Relaxed structures: P63/mmc MgMoN2(10-12) on P63/mmc WSe2(0001)

2 cells of MgMoN2(10-12) on 7 of WSe2(0001), with [1-210] along [1-100]; the film is strained by −0.9% and −1.7% in the plane and +0.8% along its normal. The learned potential PET-MAD placed the film on the substrate, for up to three pairs of terminations. DFT then relaxed up to 6 Å on each side of the interface, with the rest of the substrate held and the rest of the film rigid, and the same atoms of each slab alone.

The interface (40 Mg, 40 Mo, 80 N, 56 Se and 28 W atoms), relaxed in r2SCAN+rVV10:
244
Lattice="0 5.7146 0 -11.5476 -2.8573 0 0 0 64" pbc="T T F"
Se -9.892 -1.912 7.749
Se -11.541 0.946 7.749
Se -8.242 0.946 7.749
Se -4.942 0.946 7.749
Se -1.643 0.946 7.749
Se -6.592 3.803 7.749
Se -3.293 3.803 7.749
W -11.544 -0.959 9.412
W -8.245 -0.959 9.412
W -4.945 -0.959 9.412
W -9.894 1.898 9.412
W -6.595 1.898 9.412
W -3.296 1.898 9.412
W -1.646 4.755 9.412
Se -9.894 -1.912 11.073
Se -11.544 0.945 11.073
Se -8.245 0.945 11.073
Se -4.945 0.945 11.073
Se -1.646 0.945 11.073
Se -6.595 3.803 11.073
Se -3.296 3.802 11.073
Se -8.248 -0.952 14.389
Se -4.949 -0.952 14.389
Se -9.898 1.905 14.389
Se -6.599 1.905 14.389
Se -3.299 1.905 14.389
Se 0 1.905 14.389
Se -1.65 4.762 14.389
W -9.898 -1.905 16.055
W -8.248 0.952 16.055
W -4.949 0.952 16.055
W -1.65 0.952 16.055
W -6.599 3.81 16.055
W -3.299 3.81 16.055
W 0 3.81 16.055
Se -8.248 -0.952 17.721
Se -4.949 -0.952 17.721
Se -9.898 1.905 17.721
Se -6.599 1.905 17.721
Se -3.299 1.905 17.721
Se 0 1.905 17.721
Se -1.65 4.762 17.721
Se -9.898 -1.905 20.931
Se -8.248 0.952 20.931
Se -4.949 0.952 20.931
Se -1.65 0.952 20.931
Se -6.599 3.81 20.931
Se -3.299 3.81 20.931
Se 0 3.81 20.931
W -8.248 -0.952 22.597
W -4.949 -0.952 22.597
W -9.898 1.905 22.597
W -6.599 1.905 22.597
W -3.299 1.905 22.597
W 0 1.905 22.597
W -1.65 4.762 22.597
Se -9.898 -1.905 24.263
Se -8.248 0.952 24.263
Se -4.949 0.952 24.263
Se -1.65 0.952 24.263
Se -6.599 3.81 24.263
Se -3.299 3.81 24.263
Se 0 3.81 24.263
Se -9.898 -0.028 27.492
Se -6.569 -0.029 27.483
Se -3.277 -0.016 27.527
Se -8.238 2.827 27.475
Se -4.917 2.83 27.51
Se -1.643 2.837 27.535
Se -0.004 5.694 27.516
W -8.23 -0.977 29.137
W -9.885 1.877 29.15
W -6.586 1.877 29.146
W -11.531 -0.975 29.18
W -4.933 -0.98 29.169
W -3.287 1.88 29.2
W -1.64 4.741 29.195
Se -9.858 -0.027 30.823
Se -6.59 -0.024 30.807
Se -11.522 2.831 30.846
Se -8.235 2.837 30.782
Se -4.961 2.831 30.848
Se -3.3 -0.03 30.862
Se -1.625 2.832 30.863
N -7.54 -1.52 33.272
N -7.56 1.346 33.261
Mo -9.028 -1.517 34.239
Mo -9.039 1.317 34.24
N -10.54 2.755 34.245
N -10.57 -0.104 34.262
Mg -6.35 -0.093 34.282
Mg -0.596 1.323 34.322
Mg -6.356 2.761 34.281
Mg -0.597 4.183 34.323
N -2.186 -0.103 34.574
N -2.193 2.753 34.577
Mo -3.604 1.325 34.967
Mo -3.604 4.182 34.967
N -8.333 2.757 35.543
N -8.336 -0.1 35.551
N -5.573 1.328 35.765
N -5.572 4.184 35.766
Mo -10.252 -0.103 36.442
Mo -10.246 2.755 36.438
N -0.199 1.324 36.597
N -0.2 4.184 36.597
Mg -1.702 -0.103 36.742
Mg -1.702 2.754 36.743
Mg -7.466 -1.532 36.775
Mg -7.466 1.329 36.775
N -3.276 1.325 36.942
N -3.275 4.183 36.941
Mo -4.816 -0.103 37.134
Mo -4.815 2.755 37.134
N -9.442 -1.533 37.743
N -9.442 1.326 37.743
N -6.688 -0.103 38.124
N -6.688 2.754 38.124
Mo -11.314 -1.532 38.687
Mo -11.314 1.327 38.687
N -1.282 -0.103 38.886
N -1.282 2.754 38.886
Mg -8.601 -0.106 39.057
Mg -2.827 1.323 39.057
Mg -8.601 2.751 39.057
Mg -2.827 4.181 39.057
N -4.377 -0.1 39.239
N -4.377 2.757 39.239
Mo -5.894 1.325 39.438
Mo -5.894 4.183 39.438
N -10.507 -0.1 39.997
N -10.507 2.757 39.997
N -7.774 -1.538 40.406
N -7.774 1.32 40.406
Mo -0.838 -0.104 40.964
Mo -0.838 2.753 40.964
N -2.356 1.322 41.165
N -2.356 4.179 41.165
Mg -9.679 -1.535 41.346
Mg -3.905 -0.105 41.346
Mg -9.679 1.323 41.346
Mg -3.905 2.752 41.346
N -5.455 1.328 41.528
N -5.455 4.185 41.528
Mo -6.972 -0.103 41.727
Mo -6.972 2.754 41.727
N -0.038 1.329 42.286
N -0.038 4.186 42.286
N -8.852 -0.109 42.694
N -8.852 2.748 42.694
Mo -1.917 1.324 43.253
Mo -1.917 4.181 43.253
N -3.434 -0.107 43.453
N -3.434 2.75 43.453
Mg -10.757 -0.106 43.634
Mg -4.983 1.323 43.635
Mg -10.757 2.751 43.634
Mg -4.983 4.181 43.635
N -6.534 -0.101 43.817
N -6.534 2.757 43.817
Mo -8.05 -1.532 44.016
Mo -8.05 1.325 44.016
N -1.116 -0.1 44.574
N -1.116 2.757 44.574
N -9.93 -1.538 44.983
N -9.93 1.32 44.983
Mo -2.995 -0.104 45.542
Mo -2.995 2.753 45.542
N -4.513 1.322 45.742
N -4.513 4.179 45.742
Mg -6.061 -0.105 45.923
Mg -0.288 1.323 45.923
Mg -6.061 2.752 45.923
Mg -0.288 4.18 45.923
N -7.612 -1.529 46.105
N -7.612 1.328 46.105
Mo -9.129 -0.103 46.304
Mo -9.129 2.754 46.304
N -2.194 1.329 46.863
N -2.194 4.186 46.863
N -11.009 -0.109 47.272
N -11.009 2.748 47.272
Mo -4.073 1.324 47.83
Mo -4.073 4.181 47.83
N -5.591 -0.107 48.031
N -5.591 2.75 48.031
Mg -7.14 -1.534 48.212
Mg -1.366 -0.106 48.212
Mg -7.14 1.323 48.212
Mg -1.366 2.751 48.212
N -8.69 -0.1 48.394
N -8.69 2.757 48.394
Mo -10.207 -1.532 48.593
Mo -10.207 1.325 48.593
N -3.273 -0.1 49.152
N -3.273 2.757 49.152
N -0.539 1.32 49.56
N -0.539 4.177 49.56
Mo -5.151 -0.104 50.119
Mo -5.151 2.753 50.119
N -6.669 -1.536 50.319
N -6.669 1.322 50.319
Mg -8.218 -0.105 50.501
Mg -2.444 1.322 50.5
Mg -8.218 2.752 50.501
Mg -2.444 4.18 50.5
N -9.768 -1.529 50.683
N -9.768 1.328 50.683
Mo -11.285 -0.105 50.872
Mo -11.285 2.752 50.872
N -4.354 1.325 51.428
N -4.354 4.183 51.428
N -1.61 -0.106 51.801
N -1.61 2.751 51.801
Mo -6.218 -1.536 52.418
Mo -6.218 1.321 52.418
N -7.761 -0.104 52.599
N -7.761 2.753 52.599
Mg -9.346 -1.53 52.783
Mg -3.571 -0.103 52.77
Mg -9.346 1.327 52.783
Mg -3.571 2.754 52.77
N -10.85 -0.103 52.956
N -10.85 2.754 52.956
Mo -0.801 1.325 53.09
Mo -0.801 4.182 53.09
N -5.483 -0.106 53.809
N -5.483 2.752 53.809
N -2.707 1.324 53.998
N -2.707 4.181 53.998
Mo -7.458 -0.105 54.541
Mo -7.458 2.752 54.541
N -8.859 -1.531 54.977
N -8.859 1.326 54.977
Mg -10.464 -0.101 55.17
Mg -10.464 2.756 55.17
Mo -2.006 -0.103 55.331
Mg -4.611 1.327 55.254
N -0.477 1.325 55.347
Mo -2.006 2.754 55.331
Mg -4.611 4.185 55.254
N -0.477 4.183 55.347
N -3.453 -0.101 56.331
N -3.453 2.756 56.331

The strained slab of P63/mmc MgMoN2(10-12) alone (40 Mg, 40 Mo and 80 N atoms), relaxed in r2SCAN+rVV10:
160
Lattice="0 5.7146 0 -11.5476 -2.8573 0 0 0 38.4" pbc="T T F"
N -7.569 -1.548 7.642
N -7.569 1.309 7.642
Mo -9.018 -1.548 8.644
N -10.546 -0.12 8.645
Mo -9.018 1.309 8.644
N -10.546 2.737 8.645
Mg -6.364 -0.12 8.679
Mg -6.364 2.738 8.679
Mg -0.575 1.309 8.788
Mg -0.575 4.166 8.788
N -2.177 -0.12 8.998
N -2.177 2.738 8.998
Mo -3.595 1.309 9.389
Mo -3.595 4.166 9.389
N -8.318 -0.12 9.954
N -8.318 2.737 9.954
N -5.566 1.309 10.18
N -5.566 4.166 10.18
Mo -10.235 -0.12 10.857
Mo -10.235 2.737 10.857
N -0.189 1.309 11.015
N -0.189 4.166 11.015
Mg -7.457 -1.549 11.189
Mg -1.695 -0.12 11.169
Mg -7.457 1.308 11.189
Mg -1.695 2.737 11.169
N -3.268 1.309 11.361
N -3.268 4.166 11.361
Mo -4.809 -0.12 11.551
Mo -4.809 2.738 11.551
N -9.432 -1.549 12.159
N -9.432 1.308 12.159
N -6.68 -0.12 12.542
N -6.68 2.737 12.542
Mo -11.303 -1.548 13.104
Mo -11.303 1.31 13.104
N -1.272 -0.12 13.305
N -1.272 2.737 13.305
Mg -8.592 -0.123 13.475
Mg -2.818 1.307 13.475
Mg -8.592 2.735 13.475
Mg -2.818 4.164 13.475
N -4.368 -0.117 13.657
N -4.368 2.74 13.657
Mo -5.885 1.309 13.856
Mo -5.885 4.166 13.856
N -10.498 -0.117 14.415
N -10.498 2.741 14.415
N -7.765 -1.554 14.823
N -7.765 1.303 14.823
Mo -0.829 -0.121 15.382
Mo -0.829 2.736 15.382
N -2.347 1.305 15.582
N -2.347 4.162 15.582
Mg -9.67 -1.552 15.763
Mg -3.896 -0.122 15.764
Mg -9.67 1.306 15.763
Mg -3.896 2.735 15.764
N -5.446 1.311 15.946
N -5.446 4.169 15.946
Mo -6.963 -0.12 16.145
Mo -6.963 2.737 16.145
N -0.029 1.312 16.703
N -0.029 4.169 16.703
N -8.843 -0.126 17.112
N -8.843 2.732 17.112
Mo -1.908 1.307 17.671
Mo -1.908 4.165 17.671
N -3.425 -0.124 17.871
N -3.425 2.734 17.871
Mg -10.748 -0.123 18.052
Mg -4.974 1.307 18.052
Mg -10.748 2.735 18.052
Mg -4.974 4.164 18.052
N -6.525 -0.117 18.235
N -6.525 2.74 18.235
Mo -8.041 -1.548 18.434
Mo -8.041 1.309 18.434
N -1.107 -0.117 18.992
N -1.107 2.741 18.992
N -9.921 -1.554 19.401
N -9.921 1.303 19.401
Mo -2.986 -0.121 19.959
Mo -2.986 2.736 19.959
N -4.504 1.305 20.16
N -4.504 4.162 20.16
Mg -6.053 -0.122 20.341
Mg -0.279 1.306 20.341
Mg -6.053 2.735 20.341
Mg -0.279 4.163 20.341
N -7.603 -1.546 20.523
N -7.603 1.311 20.523
Mo -9.12 -0.12 20.722
Mo -9.12 2.737 20.722
N -2.186 1.312 21.281
N -2.186 4.169 21.281
N -11 -0.126 21.689
N -11 2.732 21.689
Mo -4.064 1.307 22.248
Mo -4.064 4.165 22.248
N -5.582 -0.124 22.449
N -5.582 2.734 22.449
Mg -7.131 -1.551 22.63
Mg -1.357 -0.123 22.629
Mg -7.131 1.307 22.63
Mg -1.357 2.735 22.629
N -8.681 -0.117 22.812
N -8.681 2.74 22.812
Mo -10.198 -1.548 23.011
Mo -10.198 1.309 23.011
N -3.264 -0.117 23.57
N -3.264 2.741 23.57
N -0.53 1.303 23.978
N -0.53 4.16 23.978
Mo -5.142 -0.121 24.537
Mo -5.142 2.736 24.537
N -6.66 -1.552 24.737
N -6.66 1.305 24.737
Mg -8.209 -0.122 24.919
Mg -2.436 1.306 24.918
Mg -8.209 2.735 24.919
Mg -2.436 4.163 24.918
N -9.759 -1.546 25.101
N -9.759 1.311 25.101
Mo -11.277 -0.122 25.29
Mo -11.277 2.736 25.29
N -4.345 1.309 25.846
N -4.345 4.166 25.846
N -1.601 -0.123 26.219
N -1.601 2.734 26.219
Mo -6.209 1.305 26.835
Mo -6.209 4.162 26.835
N -7.752 -0.121 27.017
N -7.752 2.736 27.017
Mg -9.337 -1.547 27.201
Mg -3.562 -0.12 27.188
Mg -9.337 1.31 27.201
Mg -3.562 2.737 27.188
N -10.841 -0.12 27.374
N -10.841 2.738 27.374
Mo -0.792 1.308 27.508
Mo -0.792 4.165 27.508
N -5.474 -0.122 28.227
N -5.474 2.735 28.227
N -2.698 1.307 28.416
N -2.698 4.165 28.416
Mo -7.45 -0.122 28.959
Mo -7.45 2.735 28.959
N -8.851 -1.548 29.395
N -8.851 1.31 29.395
Mg -10.455 -0.118 29.588
Mg -10.455 2.739 29.588
Mo -1.998 -0.12 29.749
Mg -4.602 1.311 29.672
Mo -1.998 2.737 29.749
Mg -4.602 4.168 29.672
N -0.468 1.309 29.765
N -0.468 4.166 29.765
N -3.444 -0.118 30.749
N -3.444 2.739 30.749
